Relaxed structures from a DFT study of interstitial H near the interface of HfO2/SiO2 on Si(110)

They can include metastable forms and reference structures, such as a clean host or a free molecule. Learned potentials proposed many of the starting structures, and made any amorphous part.

A periodic cell (H5Hf34O130Si122, charge -1), relaxed in r2SCAN:
291
Lattice="10.8885 0 0 0 11.549 0 -0.6497 0.8591 35.8661" pbc="T T T"
Si 2.409 5.847 0.181
Si 6.774 3.977 0.324
Si 7.941 6.094 0.256
Si 1.189 7.902 0.323
Si 2.554 9.855 0.269
Si 7.842 9.926 0.312
Si 6.507 0.33 0.521
Si 8.084 2.033 0.521
Si 2.572 2.119 0.468
Si 1.107 3.936 0.544
Si 1.22 0.204 0.568
Si 3.953 5.98 2.071
Si 5.375 7.901 2.075
Si 5.353 4.061 2.249
Si 9.313 5.97 2.23
Si 3.917 9.764 2.222
Si 9.308 9.841 2.232
Si 10.706 7.905 2.273
Si 5.175 0.193 2.393
Si 9.434 2.092 2.413
Si 3.932 2.17 2.37
Si 10.683 4.057 2.444
Si 10.749 0.154 2.454
Si 2.599 5.982 4.097
Si 6.596 7.882 4.123
Si 6.64 0.173 4.232
Si 6.66 4.069 4.209
Si 8.007 5.997 4.187
Si 1.187 7.882 4.193
Si 2.574 9.781 4.185
Si 7.989 9.788 4.188
Si 1.252 0.175 4.293
Si 7.979 2.112 4.252
Si 2.544 2.15 4.263
Si 1.212 4.083 4.295
Si 5.28 0.19 6.142
Si 10.723 0.184 6.15
Si 5.287 4.06 6.123
Si 3.914 5.977 6.086
Si 9.355 5.982 6.124
Si 5.288 7.884 6.083
Si 10.74 7.887 6.139
Si 3.935 9.802 6.121
Si 9.354 9.803 6.127
Si 3.938 2.131 6.151
Si 9.368 2.123 6.17
Si 10.723 4.065 6.209
Si 7.99 5.983 8.037
Si 6.606 7.886 8.025
Si 1.224 11.737 8.026
Si 6.631 0.199 8.064
Si 2.574 2.126 8.069
Si 8 2.127 8.1
Si 1.209 4.047 8.134
Si 6.637 4.05 8.055
Si 2.58 5.961 8.062
Si 1.225 7.899 8.057
Si 2.585 9.817 8.063
Si 7.976 9.804 8.057
Si 9.409 5.995 9.909
Si 10.697 11.727 9.869
Si 3.892 2.135 10.023
Si 9.402 2.121 10.014
Si 5.31 4.026 10.005
Si 3.915 5.93 10.032
Si -0.139 7.916 9.97
Si 5.249 7.883 9.956
Si 3.91 9.824 10.035
Si 9.349 9.814 9.975
Si 5.271 11.751 9.985
Si -0.163 4.071 10.069
Si 6.851 4.02 11.817
Si 8.089 5.995 11.808
Si 6.699 7.875 11.79
Si 1.118 11.733 11.757
Si 2.366 2.169 11.856
Si 1.241 7.869 11.883
Si 8.031 9.821 11.945
Si 6.668 11.77 11.869
Si 8.112 2.057 11.988
Si 2.545 5.941 11.992
Si 2.519 9.845 11.977
Si 1.026 4.071 12.13
Si 5.368 4.095 13.543
Si 5.149 0.438 13.623
Si 3.824 2.34 13.61
Si 5.379 8.004 13.688
Si -0.13 11.71 13.712
Si 4.063 6.004 13.811
Si 9.283 5.999 13.816
Si -0.072 7.787 13.795
Si 9.487 9.689 13.847
Si 4.093 9.923 13.756
Si 9.224 1.899 14.122
Si 10.447 3.993 14.161
O 1.237 11.845 14.689
H 5.849 0.706 14.883
H 8.293 6.217 14.91
O 6.35 8.331 14.978
O 3.275 2.777 15.146
O 5.625 3.95 15.22
O 0.84 7.816 15.204
O 3.496 5.475 15.308
O 8.754 9.339 15.299
O 8.239 1.48 15.415
O 3.85 9.713 15.39
O 0.256 4.232 15.675
Si 4.096 4.03 15.855
Si 7.272 9.229 15.943
O 6.839 10.787 16.131
Si 1.246 11.539 16.262
O 0.417 10.159 16.43
Si 7.608 0.587 16.635
Si 0.918 8.627 16.59
Si 3.44 9.918 16.915
O 0.497 1.165 17.02
O 2.688 11.357 16.959
Si -0.131 4.508 17.207
O 2.413 8.686 17.218
O 4.038 3.923 17.449
O 9.404 5.397 17.366
O 7.191 8.492 17.367
O 6.524 1.418 17.54
O -0.054 8.012 17.699
O 8.781 11.657 17.655
O 1.061 5.258 18.016
O 10.408 3.178 18.057
O 4.529 9.93 18.118
Si 0.47 1.937 18.414
Si 8.638 5.764 18.719
O 7.047 5.888 18.654
O 1.929 2.323 19.023
Si 6.506 1.807 19.122
O 8.976 7.338 19.183
Hf 6.847 7.944 19.193
Si 10.478 8.006 19.253
O 7.304 3.171 19.355
Hf 3.647 3.72 19.362
Hf 9.116 11.14 19.508
Si 1.248 5.549 19.622
O -0.114 1.02 19.655
O 4.767 7.911 19.678
Si 4.222 9.489 19.67
O 4.998 2.063 19.765
O 2.833 5.586 19.861
O 7.71 9.629 19.897
O 7.253 0.619 19.988
O 0.581 6.987 20.014
O 10.378 9.45 19.981
O 8.994 4.993 20.102
O 2.726 9.812 20.138
O 0.576 4.368 20.495
O 5.018 4.787 20.513
Hf 6.993 4.559 20.738
O 5.224 10.128 20.765
O 6.697 6.727 21.026
Hf 1.606 1.479 21.087
O 2.992 2.969 21.157
Hf 4.482 6.645 21.432
O 9.032 11.302 21.547
Hf 6.907 10.774 21.624
O 3.172 12.041 21.801
Hf 10.091 4.67 21.937
Hf 4.582 2.118 22.007
O 3.08 7.973 22.023
O 0.72 11.21 22.003
O 6.385 3.067 22.07
O 9.541 7.452 22.102
Hf 9.99 9.441 22.242
Hf 2.486 10.007 22.151
O 8.069 5.032 22.545
O 7.793 9.219 22.612
O 5.649 12.015 22.64
O 9.443 2.883 22.693
O 1.012 2.173 22.844
O 3.393 5.583 22.811
Hf 7.727 7.135 22.823
O 0.515 5.555 23.006
O 0.942 8.791 22.956
O 5.599 7.418 23.115
Hf 10.136 0.888 23.243
Hf 1.776 6.989 23.464
O 3.745 2.902 23.744
Hf 7.575 2.921 23.758
O 3.778 10.028 23.772
O 8.227 0.986 23.895
O 9.792 10.499 23.904
O 5.965 4.699 24.455
Hf 3.999 4.849 24.558
Hf 4.874 8.502 24.643
O 6.284 10.133 24.632
Hf 4.968 11.685 24.597
O 6.038 1.89 24.792
Hf 1.902 2.303 24.767
O 8.326 6.743 24.76
O 3.325 7.137 24.84
O 0.179 1.154 25.024
O 3.127 0.773 25.274
O 2.068 4.286 25.293
O 0.682 6.816 25.365
Hf 8.274 10.539 25.416
O 7.947 3.533 25.654
Hf 7.14 5.461 26.024
O 5.853 7.096 26.014
O 9.718 9.222 26.01
Hf 9.794 7.341 26.128
O 8.865 12.03 26.491
O 4.513 9.257 26.625
Hf 6.422 2.362 26.743
O 3.874 5.436 26.668
O 5.284 11.825 26.654
Hf 1.732 5.693 26.833
O 1.588 2.049 26.901
O 7.366 9.816 27.067
Hf -0.114 12.069 27.064
O 4.379 2.582 27.185
O 8.57 6.148 27.337
Hf 3.25 0.799 27.433
O 6.208 4.297 27.404
O 1.726 10.846 27.397
Hf 4.458 7.356 27.491
O 0.13 4.661 27.574
O 2.447 7.566 27.627
O -0.113 7.396 27.978
Hf 5.745 10.212 27.953
Hf 1.099 9.047 28.279
Hf 4.382 4.189 28.438
O 6.795 1.715 28.536
O -0.447 1.755 28.495
O 2.442 4.561 28.493
O 10.352 10.444 28.47
Hf 1.02 3.044 28.723
Hf 9.755 5.667 28.992
O 5.382 8.504 28.96
O 4.295 11.448 29.027
O 4.886 6.065 29.051
O 2.619 1.831 29.273
O 7.976 11.308 29.596
O 8.237 4.621 29.736
Si 9.433 10.622 29.809
Si 7.286 1.184 29.967
O 0.172 4.34 30.14
O 1.674 8.971 30.095
O 4.66 3.3 30.318
O 9.068 9.154 30.269
Hf 4.085 1.149 30.618
O 8.335 2.192 30.639
O 9.748 6.762 30.631
Hf 5.337 7.202 30.678
O 6.015 0.929 30.922
O 10.325 11.45 30.862
Si 8.152 3.743 31.085
O 7.214 7.45 31.089
Si 8.759 7.891 31.211
O 3.942 8.387 31.338
Si 2.353 8.466 31.503
O 0.376 2.286 31.6
Si 0.029 3.877 31.711
Si 5.163 4.033 31.733
O 4.786 5.578 31.729
O 6.763 3.897 31.882
O 1.76 7.012 31.892
Si -0.277 0.87 32.114
O 9.37 4.085 32.118
O 3.264 11.746 32.108
H 6.352 10.374 32.26
O 1.089 4.629 32.663
O 9.032 8.369 32.726
O 1.973 9.481 32.686
O 4.404 3.059 32.808
H 6.362 9.842 32.781
O 9.246 1.096 32.935
Si 2.251 11.007 33.141
O 0.827 11.755 33.062
Si 1.256 6.176 33.178
O -0.221 6.6 33.642
Si 9.573 7.696 34.08
Si 8.94 1.106 34.523
Si 4.351 3.03 34.454
O 2.25 6.395 34.454
O 2.717 10.969 34.694
O 8.146 2.465 34.932
O 2.804 3.048 34.923
O 5.12 4.385 34.923
O 8.394 6.946 34.875
O 8.152 11.29 34.896
O 5.034 1.662 34.997
O -0.59 8.838 34.969
O -0.51 1.195 35.218
H -0.49 4.626 35.271
Si 5.867 8.823 35.859

A periodic cell (H5Hf34O130Si122, charge -1), relaxed in r2SCAN:
291
Lattice="10.8885 0 0 0 11.549 0 -0.6497 0.8591 35.8661" pbc="T T T"
Si 2.374 5.861 0.168
Si 6.695 7.956 0.238
Si 8.004 5.975 0.295
Si 1.123 7.899 0.346
Si 2.479 9.841 0.311
Si 7.894 10.022 0.279
Si 6.756 3.939 0.353
Si 6.475 0.355 0.477
Si 8.1 2.012 0.455
Si 2.572 2.127 0.456
Si 1.095 3.935 0.521
Si 1.217 0.219 0.599
Si 3.913 5.954 2.073
Si 5.288 7.903 2.174
Si 9.304 9.852 2.246
Si 5.34 4.052 2.276
Si 9.309 5.963 2.294
Si 10.682 7.9 2.304
Si 3.846 9.782 2.261
Si 5.164 0.182 2.376
Si 9.41 2.085 2.389
Si 3.921 2.163 2.364
Si 10.675 4.041 2.43
Si 10.744 0.168 2.476
Si 2.573 5.976 4.106
Si 6.616 0.176 4.227
Si 7.964 2.11 4.239
Si 6.636 4.06 4.234
Si 7.983 5.982 4.224
Si 1.168 7.881 4.216
Si 6.598 7.884 4.155
Si 2.551 9.782 4.235
Si 7.974 9.801 4.195
Si 1.228 0.174 4.323
Si 2.529 2.143 4.259
Si 1.19 4.074 4.292
Si 5.264 0.191 6.145
Si 5.264 4.054 6.14
Si 3.894 5.972 6.091
Si 9.343 5.978 6.147
Si 5.264 7.883 6.096
Si 9.34 9.803 6.135
Si 10.704 0.185 6.172
Si 3.914 2.126 6.154
Si 9.348 2.121 6.166
Si 10.709 4.057 6.211
Si 10.723 7.885 6.157
Si 3.919 9.805 6.152
Si 6.594 7.882 8.03
Si 1.209 11.735 8.041
Si 6.616 0.199 8.066
Si 2.558 2.123 8.076
Si 7.985 2.126 8.1
Si 1.194 4.043 8.136
Si 6.62 4.046 8.064
Si 2.564 5.959 8.067
Si 7.974 5.977 8.052
Si 1.212 7.898 8.07
Si 2.57 9.817 8.087
Si 7.96 9.802 8.061
Si 9.399 5.992 9.917
Si 10.68 11.724 9.877
Si 3.88 2.132 10.026
Si 9.389 2.12 10.012
Si 5.297 4.023 10.011
Si 3.903 5.927 10.033
Si -0.154 7.915 9.977
Si 5.236 7.881 9.957
Si 3.899 9.823 10.049
Si 9.333 9.812 9.979
Si 5.26 11.749 9.99
Si -0.175 4.069 10.069
Si 6.844 4.018 11.814
Si 8.079 5.994 11.815
Si 6.69 7.873 11.786
Si 1.107 11.728 11.757
Si 2.352 2.166 11.852
Si 1.231 7.866 11.883
Si 6.661 11.769 11.872
Si 8.105 2.055 11.988
Si 2.533 5.939 11.99
Si 2.509 9.842 11.986
Si 8.023 9.819 11.951
Si 1.015 4.068 12.128
Si 5.356 4.095 13.532
Si 5.139 0.439 13.621
Si 3.812 2.339 13.6
Si 5.372 8.004 13.684
Si -0.134 11.708 13.712
Si 4.055 6.005 13.804
Si 9.275 5.997 13.821
Si -0.076 7.782 13.798
Si 4.088 9.923 13.76
Si 9.485 9.685 13.851
Si 9.221 1.896 14.121
Si 10.439 3.991 14.159
O 1.241 11.845 14.675
H 5.834 0.714 14.882
H 8.283 6.215 14.912
O 6.355 8.326 14.962
O 3.264 2.779 15.13
O 5.615 3.947 15.203
O 0.849 7.808 15.195
O 3.488 5.474 15.295
O 8.755 9.328 15.297
O 8.232 1.476 15.402
O 3.857 9.708 15.39
O 0.262 4.231 15.659
Si 4.088 4.028 15.846
Si 7.27 9.222 15.941
O 6.838 10.783 16.106
Si 1.249 11.537 16.25
O 0.425 10.152 16.403
Si 7.609 0.577 16.627
Si 0.925 8.622 16.582
Si 3.445 9.918 16.917
O 2.692 11.357 16.947
O 0.493 1.16 17
Si -0.125 4.507 17.196
O 2.418 8.684 17.21
O 9.409 5.395 17.346
O 4.038 3.919 17.433
O 7.186 8.485 17.358
O 6.529 1.411 17.527
O 8.787 11.642 17.634
O -0.053 8.011 17.684
O 10.414 3.175 18.036
O 1.068 5.262 17.994
O 4.539 9.935 18.11
Si 0.474 1.933 18.397
O 7.056 5.884 18.633
Si 8.646 5.758 18.704
O 1.936 2.314 18.997
Si 6.518 1.802 19.111
O 8.987 7.33 19.169
Hf 6.857 7.934 19.196
Si 10.485 8.003 19.242
O 7.317 3.166 19.336
Hf 3.656 3.723 19.353
Hf 9.121 11.131 19.496
O -0.11 1.012 19.632
Si 1.259 5.549 19.603
O 5.009 2.062 19.745
O 4.781 7.909 19.662
Si 4.239 9.487 19.665
O 2.845 5.585 19.834
O 7.72 9.625 19.88
O 7.263 0.612 19.971
O 0.597 6.989 19.994
O 10.387 9.447 19.965
O 9.007 4.984 20.081
O 2.741 9.811 20.122
O 0.586 4.367 20.468
O 5.032 4.783 20.494
Hf 7.008 4.553 20.726
O 5.243 10.121 20.76
O 6.72 6.72 21.011
Hf 1.618 1.463 21.062
O 2.997 2.964 21.129
Hf 4.503 6.644 21.426
O 9.042 11.291 21.53
Hf 6.926 10.767 21.626
O 3.186 12.038 21.784
Hf 10.109 4.66 21.922
Hf 4.597 2.123 21.977
O 3.099 7.97 22.009
O 0.732 11.203 21.982
O 6.4 3.072 22.058
O 9.562 7.438 22.097
Hf 2.496 10.002 22.138
Hf 10.003 9.432 22.237
O 8.088 5.028 22.525
O 7.809 9.199 22.587
O 5.67 12.031 22.611
O 9.451 2.881 22.683
O 1.013 2.18 22.798
O 3.418 5.577 22.788
Hf 7.752 7.115 22.829
O 0.959 8.784 22.94
O 0.541 5.54 22.984
O 5.621 7.397 23.097
Hf 10.142 0.885 23.225
Hf 1.792 6.979 23.454
O 3.778 2.906 23.709
O 3.796 10.025 23.742
Hf 7.586 2.925 23.76
O 8.236 0.979 23.871
O 9.8 10.491 23.891
O 6.01 4.682 24.452
Hf 4.04 4.841 24.534
Hf 4.896 8.504 24.616
O 6.302 10.14 24.592
Hf 4.973 11.695 24.555
Hf 1.9 2.321 24.718
O 6.079 1.88 24.802
O 8.353 6.716 24.763
O 3.348 7.125 24.82
O 0.191 1.16 24.988
O 3.125 0.797 25.201
O 2.092 4.306 25.24
O 0.685 6.833 25.342
Hf 8.28 10.56 25.419
O 7.987 3.523 25.655
Hf 7.164 5.439 26.049
O 5.887 7.09 25.988
O 9.695 9.226 26.016
Hf 9.805 7.346 26.139
O 8.892 12.062 26.472
O 3.919 5.413 26.627
O 4.516 9.247 26.561
O 5.248 11.817 26.591
O 1.588 2.089 26.837
Hf 6.482 2.32 26.76
Hf 1.765 5.705 26.786
O 4.446 2.594 27.127
O 7.359 9.897 27.078
Hf -0.092 12.094 27.057
O 1.748 10.875 27.324
Hf 3.253 0.836 27.36
O 6.276 4.25 27.445
O 8.588 6.151 27.352
Hf 4.468 7.346 27.444
O 0.152 4.696 27.552
O 2.46 7.566 27.553
Hf 5.692 10.239 27.907
O -0.107 7.432 27.989
Hf 1.139 9.069 28.249
Hf 4.391 4.178 28.415
O 6.842 1.474 28.498
O -0.397 1.783 28.494
O 2.464 4.639 28.468
O -0.443 10.497 28.504
Hf 1.051 3.1 28.677
O 5.33 8.528 28.901
O 4.248 11.447 28.938
Hf 9.787 5.688 29.012
O 4.92 6.068 29.005
O 2.731 1.987 29.132
O 8.275 4.636 29.755
O 8.198 11.293 29.799
Si 9.684 10.687 29.945
Si 7.351 1.105 29.994
O 1.783 8.958 30.025
O 0.212 4.34 30.14
O 4.769 3.358 30.304
Hf 4.133 1.206 30.499
O 9.45 9.203 30.454
O 8.327 2.207 30.622
Hf 5.385 7.256 30.606
O 9.746 6.742 30.675
O 6.048 0.849 30.903
O 7.263 7.676 30.898
O -0.22 11.497 30.922
Si 8.203 3.743 31.098
Si 8.82 7.943 31.212
O 4.001 8.394 31.339
Si 2.405 8.526 31.487
O 0.552 2.323 31.682
Si 0.107 3.875 31.722
Si 5.246 4.088 31.724
O 4.913 5.642 31.713
O 3.038 12.017 31.824
O 6.836 3.918 31.936
O 1.807 7.062 31.881
O 9.439 4.052 32.122
Si 0.058 0.852 32.24
O 1.962 9.557 32.611
O 1.132 4.69 32.667
O 4.435 3.163 32.805
O 8.891 8.283 32.794
O 9.472 1.057 32.935
Si 1.298 6.235 33.157
H 4.109 10.575 33.161
Si 2.656 10.978 33.156
O 1.111 11.803 33.273
O -0.175 6.652 33.65
Si 9.553 7.657 34.102
Si 4.332 3.082 34.426
Si 8.992 1.127 34.462
O 2.269 6.448 34.465
O 8.116 2.457 34.844
O 8.179 11.311 34.846
O 2.79 3.086 34.913
O 8.437 6.816 34.922
H 5.136 8.769 34.922
O 2.754 10.878 34.868
O 5.008 1.707 34.974
O 5.087 4.427 34.963
O 10.193 8.82 35.031
O -0.567 1.28 35.326
H -0.503 4.614 35.252

A periodic cell (H5Hf34O130Si122, charge -1), relaxed in r2SCAN:
291
Lattice="10.8885 0 0 0 11.549 0 -0.6497 0.8591 35.8661" pbc="T T T"
Si 2.373 5.815 0.143
Si 7.978 6 0.215
Si 6.661 7.964 0.242
Si 2.518 9.825 0.199
Si 6.752 3.942 0.318
Si 1.15 7.873 0.275
Si 7.882 10.005 0.351
Si 1.225 0.194 0.533
Si 6.486 0.355 0.513
Si 8.094 2.025 0.5
Si 2.578 2.104 0.458
Si 1.088 3.901 0.531
Si 3.907 5.94 2.061
Si 9.307 5.96 2.224
Si 5.283 7.889 2.177
Si 3.862 9.778 2.19
Si 5.349 4.053 2.255
Si 10.702 7.892 2.253
Si 9.304 9.827 2.275
Si 10.742 0.148 2.421
Si 5.164 0.182 2.389
Si 9.416 2.081 2.409
Si 3.926 2.163 2.362
Si 10.673 4.039 2.434
Si 2.576 5.97 4.099
Si 6.62 0.167 4.235
Si 6.645 4.059 4.215
Si 7.995 5.981 4.182
Si 1.169 7.875 4.184
Si 6.596 7.874 4.155
Si 2.549 9.78 4.174
Si 7.974 9.789 4.216
Si 1.227 0.172 4.279
Si 2.527 2.145 4.25
Si 7.966 2.102 4.25
Si 1.187 4.076 4.295
Si 5.261 0.189 6.144
Si 10.709 0.184 6.147
Si 3.915 2.127 6.146
Si 5.271 4.054 6.126
Si 3.895 5.969 6.086
Si 9.343 5.98 6.122
Si 5.263 7.881 6.093
Si 10.729 7.884 6.137
Si 3.914 9.802 6.113
Si 9.344 9.8 6.144
Si 9.35 2.119 6.171
Si 10.707 4.059 6.212
Si 7.975 5.981 8.034
Si 6.593 7.886 8.028
Si 1.211 11.738 8.023
Si 6.614 0.199 8.066
Si 2.56 2.127 8.071
Si 7.986 2.126 8.103
Si 1.193 4.046 8.137
Si 6.622 4.048 8.057
Si 2.565 5.96 8.065
Si 1.212 7.898 8.057
Si 2.571 9.818 8.061
Si 7.962 9.805 8.068
Si 9.399 5.997 9.905
Si 10.685 11.729 9.869
Si 3.879 2.139 10.025
Si 9.389 2.123 10.016
Si 5.298 4.03 10.007
Si 3.902 5.933 10.035
Si -0.151 7.919 9.971
Si 5.235 7.887 9.957
Si 3.895 9.828 10.036
Si 9.336 9.818 9.983
Si 5.256 11.754 9.988
Si -0.175 4.074 10.072
Si 6.843 4.026 11.814
Si 8.079 6.003 11.805
Si 6.69 7.882 11.787
Si 1.107 11.738 11.758
Si 2.353 2.176 11.856
Si 1.229 7.875 11.884
Si 6.654 11.774 11.87
Si 8.099 2.061 11.99
Si 2.536 5.948 11.998
Si 8.023 9.828 11.955
Si 2.509 9.85 11.982
Si 1.014 4.079 12.134
Si 5.358 4.103 13.539
Si 5.135 0.445 13.625
Si 3.814 2.349 13.609
Si 5.379 8.016 13.693
Si -0.136 11.729 13.717
Si 4.062 6.014 13.817
Si 9.271 6.015 13.814
Si -0.079 7.801 13.803
Si 4.087 9.928 13.766
Si 9.484 9.705 13.86
Si 9.212 1.911 14.128
Si 10.427 4.006 14.163
O 1.236 11.879 14.677
H 5.848 0.711 14.876
H 8.27 6.231 14.897
O 6.367 8.359 14.96
O 3.269 2.791 15.137
O 5.62 3.953 15.206
O 0.844 7.832 15.198
O 3.498 5.48 15.305
O 8.756 9.354 15.305
O 8.23 1.498 15.411
O 3.863 9.703 15.394
O 0.234 4.246 15.665
Si 4.097 4.034 15.865
Si 7.271 9.252 15.956
O 6.844 10.814 16.124
Si 1.261 11.566 16.255
O 0.433 10.182 16.399
Si 0.921 8.648 16.588
Si 7.618 0.606 16.653
Si 3.45 9.929 16.924
O 2.711 11.375 16.928
O 0.527 1.19 17.02
Si -0.152 4.524 17.205
O 2.413 8.705 17.218
O 4.052 3.924 17.449
O 9.375 5.402 17.352
O 7.177 8.513 17.368
O 6.543 1.442 17.553
O 8.806 11.671 17.643
O -0.061 8.044 17.687
O 10.414 3.187 18.047
O 1.035 5.295 17.987
O 4.535 9.95 18.121
Si 0.497 1.964 18.421
Si 8.632 5.793 18.717
O 7.042 5.932 18.66
O 1.954 2.356 19.024
Si 6.528 1.841 19.14
O 8.986 7.366 19.172
Hf 6.854 7.983 19.219
Si 10.488 8.028 19.251
O 7.314 3.215 19.352
Hf 3.683 3.751 19.386
Hf 9.145 11.165 19.512
Si 1.249 5.558 19.597
O -0.085 1.038 19.651
O 4.781 7.946 19.695
Si 4.246 9.527 19.689
O 5.026 2.088 19.784
O 2.832 5.586 19.816
O 7.746 9.662 19.891
O 7.294 0.658 19.991
O 0.594 7.004 19.995
O 10.409 9.475 19.971
O 9.001 5.027 20.094
O 2.762 9.879 20.163
O 0.574 4.381 20.469
O 5.035 4.849 20.527
Hf 7.005 4.596 20.75
O 5.279 10.163 20.755
O 6.724 6.781 21.04
Hf 1.64 1.499 21.101
O 3.026 2.994 21.162
Hf 4.53 6.706 21.494
O 9.072 11.332 21.54
Hf 6.946 10.822 21.641
O 3.203 0.53 21.85
Hf 10.108 4.696 21.929
O 3.11 8.018 22.015
O 0.755 11.243 22.006
Hf 4.601 2.16 22.063
O 6.406 3.108 22.076
O 9.577 7.493 22.111
Hf 10.035 9.479 22.244
Hf 2.53 10.043 22.195
O 8.091 5.076 22.541
O 7.836 9.266 22.617
O 9.466 2.919 22.693
O 5.676 12.039 22.65
O 1.041 2.213 22.839
O 3.418 5.62 22.815
Hf 7.755 7.183 22.832
O 0.546 5.572 22.981
O 0.979 8.828 22.963
Hf 10.168 0.931 23.248
O 5.632 7.469 23.165
Hf 1.8 7.011 23.453
Hf 7.598 2.95 23.769
O 3.758 2.968 23.76
O 3.811 10.034 23.823
O 8.245 1.013 23.865
O 9.842 10.538 23.901
O 5.97 4.757 24.473
Hf 4.008 4.936 24.607
O 6.328 10.141 24.642
Hf 5.021 11.693 24.62
O 6.047 1.932 24.774
Hf 1.95 2.353 24.779
O 8.322 6.778 24.76
O 3.348 7.157 24.823
Hf 4.91 8.517 24.759
O 0.209 1.208 25.018
O 3.18 0.801 25.274
O 2.106 4.33 25.335
O 0.728 6.831 25.327
Hf 8.322 10.535 25.404
O 7.96 3.562 25.653
Hf 7.138 5.493 26.047
O 9.797 9.215 25.985
O 5.855 7.127 26.111
Hf 9.832 7.333 26.081
O 8.888 12.045 26.462
Hf 6.419 2.378 26.746
O 3.887 5.529 26.716
O 4.597 9.315 26.725
O 5.374 11.867 26.667
O 1.638 2.057 26.882
Hf 1.77 5.796 26.888
O 7.446 9.79 27.035
Hf -0.087 12.096 27.046
O 4.393 2.612 27.204
O 8.615 6.152 27.321
Hf 3.306 0.806 27.429
O 6.227 4.315 27.399
O 1.727 10.883 27.413
O 0.174 4.652 27.553
Hf 4.54 7.436 27.691
O 2.509 7.662 27.684
O -0.008 7.316 27.886
Hf 5.905 10.256 28.037
Hf 1.054 9.067 28.233
O 10.285 10.446 28.393
O -0.409 1.774 28.48
Hf 4.417 4.278 28.454
O 2.461 4.62 28.525
O 6.804 1.781 28.561
Hf 1.079 3.06 28.665
Hf 9.794 5.607 28.945
O 5.647 8.56 29.036
O 4.342 11.474 29.032
O 4.987 6.067 29.111
O 2.64 1.833 29.264
O 7.877 11.271 29.512
O 8.31 4.551 29.713
Si 9.355 10.578 29.721
Si 7.274 1.183 29.968
O 1.239 9.018 30.132
O 0.205 4.238 30.151
O 8.973 9.116 30.183
O 4.66 3.329 30.326
O 9.922 6.764 30.531
Hf 4.099 1.184 30.603
O 3.598 8.14 30.574
O 8.362 2.136 30.659
O 10.202 11.439 30.784
O 6.024 0.942 30.948
Hf 5.402 7.308 30.899
O 7.369 7.176 30.976
Si 8.184 3.703 31.071
Si 8.827 7.8 31.098
Si 2.217 8.391 31.29
O 0.397 2.192 31.701
Si 0.053 3.787 31.714
Si 5.19 4.064 31.723
O 4.814 5.601 31.813
O 6.789 3.881 31.858
O 1.644 6.997 31.892
O 9.395 4.03 32.123
O 3.23 11.839 32.114
Si -0.305 12.312 32.07
H 5.454 8.402 32.443
O 9.109 8.302 32.623
O 2.271 9.396 32.557
O 1.096 4.567 32.678
O 4.431 3.069 32.803
O 9.229 1.005 32.922
Si 2.274 10.927 33.043
O 0.758 11.49 32.956
Si 1.23 6.122 33.159
O -0.238 6.504 33.708
Si 9.563 7.647 34.003
Si 4.336 3.022 34.423
O 2.236 6.358 34.442
Si 8.974 1.103 34.496
O 2.679 10.905 34.635
O 8.34 6.936 34.793
O 8.156 2.444 34.925
O 2.793 3.028 34.912
O 5.086 4.373 34.946
H 5.09 8.819 34.936
O 10.253 8.789 34.935
O 5.018 1.657 34.995
O 8.219 11.288 34.959
O -0.457 1.244 35.153
H -0.526 4.559 35.28
